Relaxed point defects in KRbNb2O6 (P4mm)

Each is one defect in a periodic cell, named by the atoms that it adds and removes. Nearby atoms may have rearranged, and its site needn't be the most stable one. Unless it was free, the lattice is the bulk crystal's, which may come from another functional.

O in place of one Nb atom (K8Nb15O49Rb8, charge -4, atomic moments summing to 0.9 μB), loosely relaxed in r2SCAN:
80
Lattice="-11.28 0 0 0 -11.28 0 -5.64 -5.64 8.4016" pbc="T T T"
K -5.741 -11.279 0.036
Rb -8.458 -8.562 0.024
Rb -8.463 -2.733 0.017
K -11.16 -11.285 0.051
O -6.864 -1.537 1.816
O -10.048 -9.755 1.872
O -6.893 -9.765 1.898
O -4.22 -7.012 1.906
O -1.426 -7.012 1.897
O -4.209 -4.267 1.886
O -1.423 -4.256 1.913
O -10.024 -1.502 1.919
O -4.198 -9.872 1.974
O -1.453 -9.868 1.966
O -9.89 -6.998 1.964
O -7.04 -7.007 1.976
O -9.884 -4.267 1.975
O -7.033 -4.282 1.963
O -4.185 -1.405 1.962
O -1.438 -1.398 1.979
Nb -2.813 -5.642 2.126
Nb -2.807 -11.291 2.178
Nb -11.264 -8.481 2.176
Nb -5.641 -8.5 2.169
Nb -8.446 -5.652 2.17
Nb -11.24 -2.806 2.175
Nb -5.646 -2.805 2.154
O -8.351 -11.327 3.024
O -8.466 -5.633 4.047
O -2.822 -5.637 4.023
Rb -8.441 -13.997 4.061
K -11.202 -11.276 4.073
K -5.747 -11.297 4.066
O -2.826 -11.275 4.057
Rb -8.465 -8.56 4.056
O -11.282 -8.462 4.09
O -5.644 -8.455 4.08
Rb -2.819 -8.455 4.125
K -11.281 -5.642 4.136
K -5.631 -5.641 4.13
O -11.285 -2.814 4.087
O -5.64 -2.811 4.072
Rb -2.818 -2.829 4.124
O -8.558 -11.256 4.345
O -4.24 -12.663 6.142
O -12.699 -9.876 6.148
O -12.673 -7.043 6.125
O -9.881 -7.024 6.13
O -7.061 -7.043 6.142
O -4.273 -7.048 6.11
O -12.67 -4.215 6.117
O -9.87 -4.227 6.148
O -7.058 -4.235 6.124
O -4.259 -4.225 6.115
O -12.686 -12.666 6.163
O -9.891 -12.661 6.195
O -7.036 -12.676 6.213
O -7.057 -9.88 6.168
O -4.248 -9.887 6.158
Nb -11.26 -14.133 6.322
Nb -5.637 -14.099 6.314
O -9.893 -9.867 6.254
Nb -11.277 -8.458 6.324
Nb -5.615 -8.486 6.316
Nb -8.432 -5.662 6.338
Nb -14.102 -5.646 6.262
Nb -14.075 -11.304 6.353
Nb -8.466 -11.281 6.411
O -14.108 -5.639 8.047
O -11.274 -14.083 8.188
O -5.65 -14.089 8.176
O -14.107 -11.278 8.222
O -11.267 -8.47 8.186
O -5.657 -8.467 8.182
O -8.458 -5.635 8.205
O -8.447 -11.283 8.262
Rb -8.455 -14.114 8.364
K -16.912 -11.285 8.398
K -11.28 -11.286 8.396
Rb -8.45 -8.451 8.365

Rb in place of one O atom (K8Nb16O47Rb9, charge +3), loosely relaxed in r2SCAN:
80
Lattice="-11.28 0 0 0 -11.28 0 -5.64 -5.64 8.4016" pbc="T T T"
Rb -2.808 -8.509 0.008
K -11.206 -5.654 0.043
K -5.682 -5.653 0.028
Rb -2.809 -2.791 0.01
O -2.773 -5.636 0.145
Nb -8.36 -11.301 1.433
O -9.84 -9.935 1.924
O -4.295 -9.879 1.939
O -4.3 -1.382 1.929
O -9.846 -1.326 1.919
O -7.126 -9.916 1.993
O -1.413 -9.877 1.972
O -9.898 -7.046 1.97
O -7.061 -7.044 1.964
O -4.257 -7.03 2.03
O -9.896 -4.207 1.981
O -7.068 -4.217 1.954
O -4.251 -4.237 2.028
O -7.106 -1.356 1.972
O -1.417 -1.377 1.979
Nb -2.854 -11.323 2.122
O -1.397 -7.04 2.082
Nb -8.446 -5.68 2.138
O -1.406 -4.222 2.078
Nb -11.229 -8.553 2.165
Nb -5.593 -8.454 2.172
Nb -2.727 -5.666 2.183
Nb -5.61 -2.884 2.175
Nb -11.217 -2.794 2.166
O -2.924 -11.281 3.992
O -11.21 -8.573 4.026
O -5.667 -8.491 4.028
O -8.464 -5.639 4.01
O -5.665 -2.793 4.032
O -11.213 -2.704 4.026
Rb -8.85 -11.278 4.095
Rb -2.814 -8.52 4.147
O -2.872 -5.634 4.099
Rb -2.817 -14.064 4.153
K -11.66 -11.293 4.192
K -5.587 -11.292 4.177
Rb -8.417 -8.332 4.168
K -11.199 -5.654 4.152
K -5.667 -5.654 4.173
Rb -8.42 -2.959 4.168
Nb -14.004 -5.666 6.027
O -12.676 -7.045 6.107
O -12.678 -4.227 6.1
O -12.712 -12.671 6.184
O -4.291 -12.657 6.173
O -9.854 -12.604 6.244
O -7.117 -12.637 6.209
O -12.707 -9.872 6.172
O -9.843 -9.936 6.249
O -7.127 -9.916 6.19
O -4.287 -9.885 6.181
O -9.901 -7.04 6.16
O -7.057 -7.037 6.18
O -4.255 -7.039 6.16
O -9.895 -4.215 6.173
O -7.063 -4.228 6.172
O -4.251 -4.235 6.173
Nb -5.604 -14.16 6.374
Nb -11.221 -14.083 6.37
Nb -14.118 -11.316 6.38
Nb -11.231 -8.535 6.37
Nb -5.595 -8.457 6.374
Nb -8.443 -5.674 6.36
Nb -8.369 -11.3 6.748
O -14.028 -5.641 8.043
O -11.298 -14.101 8.221
O -5.649 -14.104 8.233
O -14.127 -11.28 8.242
O -11.29 -8.465 8.217
O -5.652 -8.455 8.233
O -8.475 -5.64 8.224
Rb -14.09 -14.062 8.305
Rb -14.089 -8.519 8.303
K -11.188 -5.654 8.28
K -5.695 -5.654 8.321

K in place of one O atom (K9Nb16O47Rb8, charge +3), loosely relaxed in r2SCAN:
80
Lattice="-11.28 0 0 0 -11.28 0 -5.64 -5.64 8.4016" pbc="T T T"
Rb -2.808 -8.509 0.001
K -11.208 -5.655 0.037
K -5.683 -5.653 0.025
Rb -2.809 -2.794 0.001
O -2.792 -5.641 0.118
Nb -8.368 -11.303 1.471
O -4.294 -9.88 1.939
O -4.298 -1.384 1.929
O -9.842 -12.599 1.989
O -9.835 -9.942 1.986
O -7.13 -9.922 2.027
O -1.409 -9.877 1.97
O -9.898 -7.046 1.97
O -7.062 -7.045 1.967
O -4.258 -7.031 2.03
O -9.897 -4.207 1.979
O -7.068 -4.217 1.956
O -4.251 -4.24 2.026
O -7.108 -1.356 2.003
O -1.414 -1.38 1.975
Nb -2.852 -11.324 2.123
O -1.4 -7.039 2.069
Nb -8.447 -5.68 2.143
O -1.411 -4.227 2.064
Nb -11.232 -8.551 2.171
Nb -5.592 -8.454 2.177
Nb -2.73 -5.666 2.174
Nb -5.61 -2.887 2.178
Nb -11.221 -2.798 2.17
O -2.91 -11.283 3.991
O -11.231 -8.55 4.029
O -5.662 -8.485 4.031
O -8.465 -5.637 4.013
O -5.659 -2.804 4.034
O -11.238 -2.733 4.028
K -8.889 -11.265 4.097
Rb -2.816 -8.519 4.149
O -2.861 -5.638 4.099
K -11.621 -11.297 4.185
K -5.595 -11.294 4.175
Rb -8.424 -8.369 4.165
K -11.203 -5.654 4.153
K -5.665 -5.654 4.175
Rb -8.427 -2.915 4.163
Rb -2.819 -2.788 4.153
Nb -14.003 -5.665 6.037
O -12.68 -7.045 6.121
O -12.683 -4.231 6.116
O -12.711 -12.672 6.18
O -4.291 -12.66 6.172
O -9.855 -12.6 6.18
O -7.12 -12.636 6.183
O -12.707 -9.874 6.168
O -9.845 -9.943 6.192
O -7.131 -9.92 6.169
O -4.287 -9.887 6.181
O -9.901 -7.041 6.156
O -7.058 -7.04 6.176
O -4.256 -7.041 6.165
O -9.896 -4.214 6.169
O -7.064 -4.226 6.168
O -4.252 -4.239 6.177
Nb -5.603 -14.163 6.373
Nb -11.219 -14.082 6.362
Nb -14.116 -11.317 6.378
Nb -11.231 -8.537 6.361
Nb -5.593 -8.456 6.373
Nb -8.442 -5.675 6.355
Nb -8.377 -11.301 6.714
O -14.043 -5.648 8.072
O -11.29 -14.089 8.214
O -5.646 -14.108 8.234
O -14.125 -11.282 8.239
O -11.281 -8.477 8.21
O -5.649 -8.453 8.234
O -8.475 -5.641 8.219
Rb -14.087 -14.068 8.313
Rb -14.087 -8.517 8.311
K -11.192 -5.655 8.283
K -5.693 -5.655 8.329

Nb in place of one O atom (K8Nb17O47Rb8, charge +3), loosely relaxed in r2SCAN:
80
Lattice="-11.28 0 0 0 -11.28 0 -5.64 -5.64 8.4016" pbc="T T T"
Rb -2.758 -2.771 0.01
K -5.647 -5.665 0.055
O -1.378 -9.956 1.671
O -9.955 -1.389 1.672
Nb -8.276 -11.265 1.773
Nb -11.271 -8.265 1.786
O -7.034 -9.845 1.946
O -12.53 -12.532 1.969
O -4.217 -9.86 2.001
O -1.456 -7.068 2.049
O -9.842 -7.034 1.952
O -7.025 -7.026 1.98
O -4.219 -7.001 1.995
O -9.86 -4.215 2.002
O -6.995 -4.222 1.992
O -4.225 -4.23 2.018
O -1.386 -4.217 2.009
O -7.07 -1.452 2.03
O -4.21 -1.388 2.005
Nb -2.828 -11.245 2.194
Nb -5.578 -8.398 2.181
Nb -8.378 -5.591 2.18
Nb -2.813 -5.589 2.213
Nb -11.238 -2.847 2.193
Nb -5.584 -2.81 2.212
Nb -10.975 -10.982 2.411
O -9.162 -11.084 3.486
O -11.085 -9.167 3.488
O -5.62 -8.454 4.034
O -8.467 -5.602 4.034
O -2.747 -11.237 4.051
Rb -8.486 -8.487 4.131
O -2.793 -5.616 4.103
O -5.626 -2.782 4.091
O -11.246 -2.731 4.052
Rb -14.044 -14.045 4.183
Rb -8.479 -13.978 4.154
K -5.645 -11.246 4.174
Rb -13.98 -8.486 4.15
K -11.239 -5.642 4.164
K -5.644 -5.648 4.175
K -11.376 -11.373 4.92
O -7.089 -9.881 6.109
O -4.242 -9.861 6.146
O -9.928 -7.059 6.098
O -7.047 -7.023 6.107
O -4.222 -7.015 6.128
O -9.892 -4.232 6.149
O -7.056 -4.188 6.139
O -4.237 -4.196 6.14
Nb -5.629 -14.13 6.232
O -7.054 -12.611 6.153
O -4.274 -12.619 6.164
O -12.64 -7.031 6.175
Nb -14.061 -5.693 6.225
O -12.669 -4.229 6.156
O -12.748 -12.71 6.343
O -9.835 -12.668 6.312
O -9.869 -9.857 6.332
O -12.688 -9.801 6.294
Nb -5.64 -8.513 6.306
Nb -8.461 -5.692 6.302
Nb -11.255 -14.177 6.427
Nb -14.137 -11.304 6.435
Nb -8.425 -11.298 6.558
Nb -11.245 -8.48 6.559
K -5.664 -5.681 7.967
O -5.589 -14.082 8.189
O -5.673 -8.482 8.155
O -8.498 -5.668 8.15
O -14.092 -5.586 8.183
Rb -14.073 -14.082 8.314
O -11.264 -14.144 8.283
Rb -8.47 -14.135 8.339
O -14.156 -11.249 8.288
Rb -14.123 -8.476 8.335
O -8.376 -11.265 8.388
K -16.886 -11.197 8.364
O -11.258 -8.385 8.385
K -11.184 -5.619 8.36

Nb in place of one O atom (K8Nb17O47Rb8, charge +5, atomic moments summing to 1.8 μB), loosely relaxed in r2SCAN:
80
Lattice="-11.28 0 0 0 -11.28 0 -5.64 -5.64 8.4016" pbc="T T T"
Rb -2.812 -2.795 0.045
Nb -8.401 -11.094 1.65
O -6.992 -9.871 1.937
O -4.226 -9.813 1.933
O -7.003 -7.091 1.854
O -9.904 -7.048 1.851
O -7.002 -4.244 1.929
O -4.41 -12.597 1.977
O -1.408 -9.853 1.97
O -9.832 -9.833 1.984
O -4.222 -6.961 2.021
O -1.384 -6.989 2.019
Nb -8.424 -5.835 2.04
O -9.857 -4.199 1.988
O -4.194 -4.196 2.017
Nb -11.219 -2.879 2.044
O -1.467 -1.385 2.028
O -10.005 -12.461 2.1
Nb -2.754 -5.695 2.141
O -12.646 -4.18 2.094
Nb -2.848 -11.343 2.165
Nb -11.298 -8.497 2.162
Nb -5.534 -8.456 2.196
Nb -5.567 -2.94 2.202
O -7.546 -12.547 2.636
O -8.439 -5.943 3.91
O -10.926 -13.832 4.019
Nb -9.224 -12.533 4.021
O -2.91 -11.249 4.032
O -11.262 -8.43 4.005
O -5.629 -8.438 4.048
K -11.162 -5.656 4.144
O -2.812 -5.631 4.106
O -5.597 -2.89 4.075
Rb -14.037 -2.781 4.144
K -5.634 -11.243 4.152
K -11.622 -11.067 4.197
Rb -8.434 -8.582 4.164
Rb -2.806 -8.495 4.17
K -5.635 -5.721 4.185
Rb -8.179 -3.557 4.165
O -7.609 -12.432 5.409
O -10.001 -12.516 6.01
O -4.379 -12.596 6.143
Nb -13.98 -5.658 6.094
O -12.655 -4.214 6.102
O -12.747 -12.662 6.15
O -12.706 -9.823 6.219
O -9.885 -9.848 6.21
O -4.262 -9.815 6.219
O -7.045 -7.068 6.226
O -12.655 -7.01 6.156
O -9.898 -7.034 6.207
O -4.234 -6.981 6.195
O -15.458 -4.219 6.235
O -9.85 -4.218 6.184
Nb -5.532 -14.231 6.316
Nb -11.207 -14.113 6.346
Nb -14.121 -11.336 6.348
O -7.033 -9.861 6.284
O -6.997 -4.28 6.263
Nb -11.305 -8.473 6.439
Nb -5.532 -8.417 6.415
Nb -8.444 -5.76 6.449
Nb -8.448 -11.088 6.538
O -11.225 -14.04 8.175
O -5.684 -14.017 8.156
O -14.13 -11.285 8.214
O -14.013 -5.697 8.194
Rb -14.066 -14.075 8.252
Rb -8.427 -14.12 8.328
O -11.31 -8.398 8.294
O -5.596 -8.389 8.335
O -8.479 -5.672 8.288
K -11.198 -5.592 8.317
K -5.679 -16.895 8.381
K -16.864 -11.283 8.383
K -11.303 -11.289 8.372
O -8.409 -11.316 8.394
Rb -14.069 -8.48 8.399

Nb in place of one O atom (K8Nb17O47Rb8, charge +7), loosely relaxed in r2SCAN:
80
Lattice="-11.28 0 0 0 -11.28 0 -5.64 -5.64 8.4016" pbc="T T T"
O -5.627 -8.546 0.024
O -8.539 -5.623 0.023
K -5.64 -5.66 0.13
O -2.688 -5.648 0.081
O -5.643 -2.705 0.071
O -0.981 -10.12 1.373
O -10.117 -1.032 1.392
O -1.337 -1.332 1.508
Nb -8.263 -11.354 1.776
Nb -2.936 -11.33 1.811
Nb -11.354 -8.253 1.797
Nb -11.309 -2.93 1.823
O -7.086 -9.873 2.027
O -4.166 -9.858 2.042
O -9.86 -7.087 2.033
O -9.853 -4.168 2.04
O -4.229 -12.663 2.066
O -1.437 -7.072 2.139
O -7.032 -7.035 2.067
O -4.234 -7.018 2.07
O -12.657 -4.225 2.065
O -7.012 -4.241 2.067
O -4.213 -4.216 2.059
O -7.077 -1.442 2.105
Nb -5.627 -8.434 2.228
Nb -8.425 -5.641 2.231
Nb -2.894 -5.618 2.254
Nb -5.632 -2.897 2.26
Nb -11.337 -11.333 2.616
O -9.339 -11.1 3.335
O -11.137 -9.324 3.361
O -11.255 -13.289 3.527
O -13.275 -11.241 3.511
O -5.633 -8.493 4.082
O -8.511 -5.606 4.084
O -2.789 -5.599 4.12
O -5.622 -2.776 4.114
Rb -13.961 -13.955 4.184
Rb -8.583 -13.953 4.193
K -5.612 -11.285 4.197
Rb -13.955 -8.586 4.18
Rb -8.562 -8.565 4.173
K -5.657 -5.662 4.234
K -11.275 -5.591 4.197
K -11.228 -11.246 5.162
O -7.06 -9.887 6.13
O -4.203 -9.876 6.137
O -9.95 -7.022 6.127
O -7.097 -7.036 6.114
O -4.19 -7.028 6.118
O -9.914 -4.173 6.137
O -7.06 -4.156 6.144
Nb -5.626 -14.141 6.245
O -7.033 -12.589 6.185
O -4.206 -12.584 6.16
Nb -5.626 -8.566 6.243
O -12.637 -7.008 6.201
Nb -14.059 -5.695 6.224
Nb -8.491 -5.704 6.242
O -12.647 -4.172 6.163
O -4.216 -4.164 6.155
O -12.701 -12.674 6.426
O -9.804 -12.672 6.435
O -12.701 -9.776 6.397
O -9.829 -9.799 6.453
Nb -11.266 -14.164 6.592
Nb -14.109 -11.318 6.594
Nb -11.257 -8.459 6.649
Nb -8.396 -11.321 6.654
K -5.665 -5.7 7.806
O -5.569 -14.002 8.217
O -5.632 -8.563 8.157
O -14.031 -5.565 8.209
O -8.579 -5.624 8.163
K -5.604 -11.269 8.325
Rb -8.448 -8.467 8.34
K -11.261 -5.623 8.313
Rb -14.094 -14.107 8.37
Rb -8.438 -14.14 8.359
Rb -14.124 -8.454 8.351

Nb in place of one O atom (K8Nb17O47Rb8, charge +4, atomic moments summing to 0.9 μB), loosely relaxed in r2SCAN:
80
Lattice="-11.28 0 0 0 -11.28 0 -5.64 -5.64 8.4016" pbc="T T T"
O -2.725 -5.634 0.011
Rb -2.759 -2.773 0.012
O -5.625 -2.741 0.004
K -5.651 -5.668 0.06
O -1.304 -10.017 1.635
O -10.009 -1.316 1.641
Nb -8.235 -11.28 1.756
Nb -11.275 -8.237 1.764
O -12.528 -12.535 1.977
O -7.03 -9.853 1.955
O -4.202 -9.85 1.988
O -9.85 -7.032 1.959
O -7.027 -7.028 1.986
O -4.216 -7.006 2.003
O -9.844 -4.203 1.994
O -6.997 -4.225 2.004
O -4.224 -4.226 2.028
O -1.391 -4.222 2.012
O -7.065 -1.442 2.036
O -4.215 -1.398 2.004
O -1.43 -7.064 2.073
Nb -2.895 -11.268 2.16
Nb -5.587 -8.384 2.181
Nb -8.371 -5.595 2.182
Nb -2.849 -5.588 2.214
Nb -11.254 -2.907 2.16
Nb -5.597 -2.836 2.215
Nb -11.032 -11.041 2.424
O -9.186 -11.078 3.427
O -11.077 -9.197 3.425
O -2.726 -11.23 4.009
O -5.62 -8.458 4.029
O -8.472 -5.603 4.031
O -11.238 -2.706 4.011
Rb -8.498 -8.499 4.144
O -2.79 -5.617 4.101
O -5.63 -2.774 4.095
Rb -14.04 -14.036 4.191
Rb -8.484 -13.971 4.168
K -5.644 -11.243 4.189
Rb -13.971 -8.489 4.166
K -5.647 -5.65 4.188
K -11.237 -5.636 4.179
K -11.334 -11.337 4.967
O -7.086 -9.884 6.118
O -4.238 -9.86 6.148
O -9.932 -7.055 6.108
O -7.052 -7.024 6.105
O -4.215 -7.013 6.127
O -9.895 -4.224 6.15
O -7.055 -4.184 6.139
O -4.238 -4.189 6.147
Nb -5.63 -14.13 6.222
O -7.049 -12.607 6.162
O -4.266 -12.616 6.166
O -12.64 -7.022 6.184
Nb -14.056 -5.695 6.214
O -12.667 -4.223 6.154
O -12.743 -12.705 6.344
O -9.822 -12.666 6.326
O -12.687 -9.787 6.31
Nb -5.644 -8.514 6.303
Nb -8.469 -5.692 6.3
Nb -11.257 -14.17 6.432
Nb -14.133 -11.304 6.441
O -9.858 -9.846 6.363
Nb -8.415 -11.301 6.581
Nb -11.244 -8.474 6.579
K -5.663 -5.679 7.938
O -8.504 -5.669 8.15
O -5.604 -14.067 8.193
O -5.673 -8.489 8.154
O -14.079 -5.593 8.183
Rb -14.081 -14.088 8.324
O -11.267 -14.142 8.285
Rb -8.463 -14.144 8.342
O -14.153 -11.252 8.294
K -16.877 -11.197 8.344
Rb -14.13 -8.471 8.343
K -11.19 -5.612 8.342

Nb in place of one O atom (K8Nb17O47Rb8, charge +6, atomic moments summing to 0.9 μB), loosely relaxed in r2SCAN:
80
Lattice="-11.28 0 0 0 -11.28 0 -5.64 -5.64 8.4016" pbc="T T T"
O -2.772 -5.684 0.006
Rb -8.417 -2.846 0.002
Rb -2.809 -2.786 0.025
Nb -8.432 -11.069 1.635
O -9.904 -7.032 1.838
O -6.989 -9.894 1.942
O -9.821 -9.801 1.941
O -4.231 -9.812 1.931
O -6.991 -7.093 1.855
O -6.968 -4.235 1.912
O -4.417 -12.591 1.96
O -1.409 -9.846 1.967
O -4.214 -6.978 2.039
O -1.372 -6.982 2.003
Nb -8.427 -5.835 2.033
O -9.837 -4.158 1.984
O -4.146 -4.207 2.003
Nb -11.264 -2.905 1.979
O -1.469 -1.394 2.032
Nb -2.775 -5.729 2.141
O -12.625 -4.193 2.095
O -10.056 -12.358 2.248
Nb -2.857 -11.341 2.162
Nb -11.311 -8.48 2.151
Nb -5.554 -8.473 2.205
Nb -5.515 -2.966 2.181
O -7.668 -12.477 2.755
O -8.442 -5.953 3.895
O -10.922 -13.907 4.031
O -2.93 -11.25 4.027
O -11.257 -8.42 3.99
Nb -9.323 -12.648 4.065
O -5.633 -8.448 4.063
K -11.151 -5.644 4.14
O -2.798 -5.635 4.108
O -5.562 -2.886 4.055
Rb -14.023 -2.784 4.147
K -5.655 -11.27 4.161
K -11.653 -11.032 4.18
Rb -8.441 -8.587 4.163
Rb -2.804 -8.504 4.173
K -5.633 -5.731 4.184
Rb -8.088 -3.588 4.151
O -7.669 -12.451 5.447
O -10.052 -12.439 5.925
O -12.743 -12.664 6.146
O -4.378 -12.594 6.142
Nb -13.99 -5.675 6.079
O -12.643 -4.221 6.127
O -12.701 -9.817 6.224
O -9.865 -9.838 6.207
O -4.264 -9.809 6.227
O -7.042 -7.074 6.227
O -12.651 -7.009 6.163
O -9.9 -7.019 6.201
O -4.226 -6.983 6.193
O -15.434 -4.225 6.242
O -9.82 -4.181 6.175
Nb -5.51 -14.237 6.323
Nb -11.238 -14.143 6.345
Nb -14.116 -11.338 6.345
O -7.013 -9.871 6.292
O -6.97 -4.291 6.27
Nb -11.299 -8.472 6.439
Nb -5.53 -8.414 6.387
Nb -8.445 -5.758 6.448
Nb -8.435 -11.071 6.566
O -11.216 -14.032 8.169
O -5.677 -14.014 8.154
O -14.124 -11.28 8.21
O -14.008 -5.715 8.204
Rb -14.061 -14.063 8.254
Rb -8.426 -14.122 8.318
O -16.864 -8.366 8.348
O -11.296 -8.398 8.294
O -8.478 -5.667 8.283
K -11.197 -5.593 8.315
K -5.691 -16.887 8.383
K -16.853 -11.289 8.368
K -11.305 -11.297 8.358

Nb in place of one Rb atom (K8Nb17O48Rb7, charge +4), loosely relaxed in r2SCAN:
80
Lattice="-11.28 0 0 0 -11.28 0 -5.64 -5.64 8.4016" pbc="T T T"
K -5.574 -11.265 0.02
Rb -2.794 -8.544 0.048
K -11.255 -5.593 0.036
Rb -8.534 -2.811 0.031
K -0.048 -0.034 -0.001
K -5.646 -5.645 0.07
Rb -2.832 -2.832 0.091
O -9.889 -9.838 1.647
O -6.989 -9.833 1.765
O -9.893 -6.965 1.838
Nb -8.432 -11.228 1.982
O -4.206 -9.854 1.994
O -7.032 -7.002 1.979
O -4.231 -7.016 2.03
O -9.893 -4.175 1.985
O -7.072 -4.183 2.013
O -1.414 -4.213 2.041
O -4.256 -1.363 2.028
O -1.391 -1.357 2.011
O -9.864 -12.563 2.083
O -7.078 -12.577 2.137
O -12.618 -9.822 2.099
Nb -11.15 -8.521 2.087
O -12.642 -7.032 2.126
O -4.26 -4.221 2.067
Nb -2.816 -11.321 2.235
Nb -5.642 -8.507 2.172
Nb -8.448 -5.702 2.172
Nb -11.276 -2.857 2.228
Nb -5.624 -2.88 2.25
Nb -2.777 -5.722 2.271
O -8.525 -10.405 3.861
O -10.572 -8.562 3.973
O -5.74 -8.547 4.027
O -8.537 -5.712 4.026
O -2.829 -11.274 4.089
K -5.667 -5.687 4.138
O -11.274 -2.813 4.085
O -5.657 -2.818 4.12
K -11.256 -11.283 4.164
K -5.68 -11.286 4.162
Rb -14.079 -8.484 4.174
K -11.259 -5.685 4.165
O -2.829 -5.647 4.15
Rb -8.462 -2.798 4.152
Rb -2.815 -2.826 4.177
Nb -8.702 -8.752 4.971
O -7.365 -7.387 5.765
O -7.271 -9.849 6.048
O -9.825 -7.276 6.021
O -9.882 -12.621 6.144
O -12.619 -9.892 6.143
O -7.003 -4.36 6.15
O -12.68 -12.679 6.176
O -7.052 -12.676 6.169
O -4.249 -12.692 6.192
O -4.318 -9.907 6.165
O -9.779 -9.812 6.218
O -12.678 -7.046 6.179
O -4.344 -7.014 6.162
O -12.688 -4.258 6.208
O -9.899 -4.312 6.159
O -4.242 -4.249 6.224
Nb -5.579 -8.472 6.295
Nb -14.115 -5.585 6.346
Nb -8.455 -5.598 6.287
Nb -11.297 -14.103 6.353
Nb -5.597 -14.104 6.356
Nb -14.091 -11.311 6.351
Nb -11.432 -8.428 6.504
Nb -8.424 -11.447 6.559
O -5.741 -8.425 8.133
O -8.437 -5.733 8.126
O -11.222 -14.059 8.184
O -5.683 -14.065 8.208
O -14.081 -11.227 8.189
O -14.084 -5.668 8.242
Rb -14.049 -14.033 8.324
O -11.329 -8.418 8.324
O -8.43 -11.335 8.368

Nb in place of one K atom (K7Nb17O48Rb8, charge +4), loosely relaxed in r2SCAN:
80
Lattice="-11.28 0 0 0 -11.28 0 -5.64 -5.64 8.4016" pbc="T T T"
Nb -11.142 -11.34 0.707
O -12.449 -10.09 1.838
O -9.976 -12.54 1.913
O -9.964 -10.074 1.911
O -4.172 -9.879 1.944
O -9.873 -7.113 1.909
O -1.388 -7.105 1.939
O -9.878 -4.178 1.918
O -1.38 -4.198 1.948
O -7.084 -1.396 1.933
O -4.168 -1.412 1.924
O -12.462 -1.27 1.868
O -7.067 -9.897 1.954
O -7.037 -7.052 2.005
O -4.224 -7.049 2.023
O -7.032 -4.246 1.987
O -4.223 -4.242 2.015
Nb -8.439 -5.637 2.133
Nb -5.642 -2.846 2.144
Nb -2.891 -11.287 2.173
Nb -11.276 -8.386 2.205
Nb -5.64 -8.423 2.16
Nb -2.858 -5.638 2.151
Nb -8.327 -11.282 2.319
Nb -11.279 -2.921 2.272
O -2.809 -11.277 4.015
O -11.286 -8.462 4.037
O -5.657 -8.536 4.015
O -8.562 -5.626 3.965
O -2.733 -5.629 4.016
O -5.662 -2.731 3.979
O -8.404 -11.279 4.137
K -5.688 -5.617 4.086
O -11.285 -2.836 4.092
Rb -8.485 -14.083 4.199
Rb -14.077 -14.047 4.175
Rb -14.058 -8.511 4.167
Rb -8.503 -8.479 4.188
K -11.279 -11.281 4.334
K -5.598 -11.284 4.328
K -11.278 -5.656 4.308
O -4.262 -7.022 5.815
O -7.097 -7.019 5.919
O -4.262 -4.199 5.867
O -7.088 -4.211 5.979
O -12.705 -12.653 6.246
O -12.722 -9.846 6.225
Nb -14.172 -5.673 6.237
Nb -5.604 -14.241 6.336
O -9.895 -12.659 6.253
O -7.032 -12.686 6.314
O -4.292 -12.685 6.298
O -9.903 -9.861 6.255
O -7.046 -9.817 6.306
O -4.301 -9.797 6.331
Nb -5.606 -8.363 6.272
O -12.766 -6.985 6.326
O -9.909 -6.999 6.261
Nb -8.373 -5.676 6.345
O -12.75 -4.227 6.289
O -9.898 -4.237 6.271
Nb -14.078 -11.315 6.444
Nb -11.244 -8.497 6.447
Nb -11.249 -14.143 6.463
Nb -8.394 -11.316 6.471
O -5.62 -7.61 8.091
O -14.955 -5.636 8.06
O -5.598 -14.787 8.182
O -8.014 -5.655 8.202
O -11.281 -14.102 8.325
O -14.108 -11.272 8.3
O -8.456 -11.277 8.339
O -11.285 -8.453 8.305
Rb -14.113 -14.163 8.364
Rb -8.413 -14.145 8.364
K -11.272 -11.29 8.382
K -5.623 -11.28 8.362
Rb -14.132 -8.41 8.362
Rb -8.404 -8.439 8.361
K -11.271 -5.654 8.358
